Relaxed crystal structures

BaAg6Ga2 (P4/mmm), relaxed in r2SCAN:
{"group": "P4/mmm", "cell": {"a": 4.774, "c": 8.213}, "sites": [["Ba", "1a", 0, 0, 0], ["Ag", "1b", 0, 0, 0.5], ["Ag", "1d", 0.5, 0.5, 0.5], ["Ag", "4i", 0, 0.5, 0.3114], ["Ga", "2h", 0.5, 0.5, 0.1587]]}

CaAg6Si2 (P4/mmm), relaxed in r2SCAN:
{"group": "P4/mmm", "cell": {"a": 4.299, "c": 8.934}, "sites": [["Ca", "1a", 0, 0, 0], ["Ag", "1b", 0, 0, 0.5], ["Ag", "1d", 0.5, 0.5, 0.5], ["Ag", "4i", 0, 0.5, 0.2835], ["Si", "2h", 0.5, 0.5, 0.1293]]}

CaAg6Al2 (P4/mmm), relaxed in r2SCAN:
{"group": "P4/mmm", "cell": {"a": 4.322, "c": 9.283}, "sites": [["Ca", "1a", 0, 0, 0], ["Ag", "1b", 0, 0, 0.5], ["Ag", "1d", 0.5, 0.5, 0.5], ["Ag", "4i", 0, 0.5, 0.2943], ["Al", "2h", 0.5, 0.5, 0.1399]]}

CaAg6Si2 (P4/mmm), relaxed in PBEsol:
{"group": "P4/mmm", "cell": {"a": 4.266, "c": 8.789}, "sites": [["Ca", "1a", 0, 0, 0], ["Ag", "1b", 0, 0, 0.5], ["Ag", "1d", 0.5, 0.5, 0.5], ["Ag", "4i", 0, 0.5, 0.2842], ["Si", "2h", 0.5, 0.5, 0.1315]]}
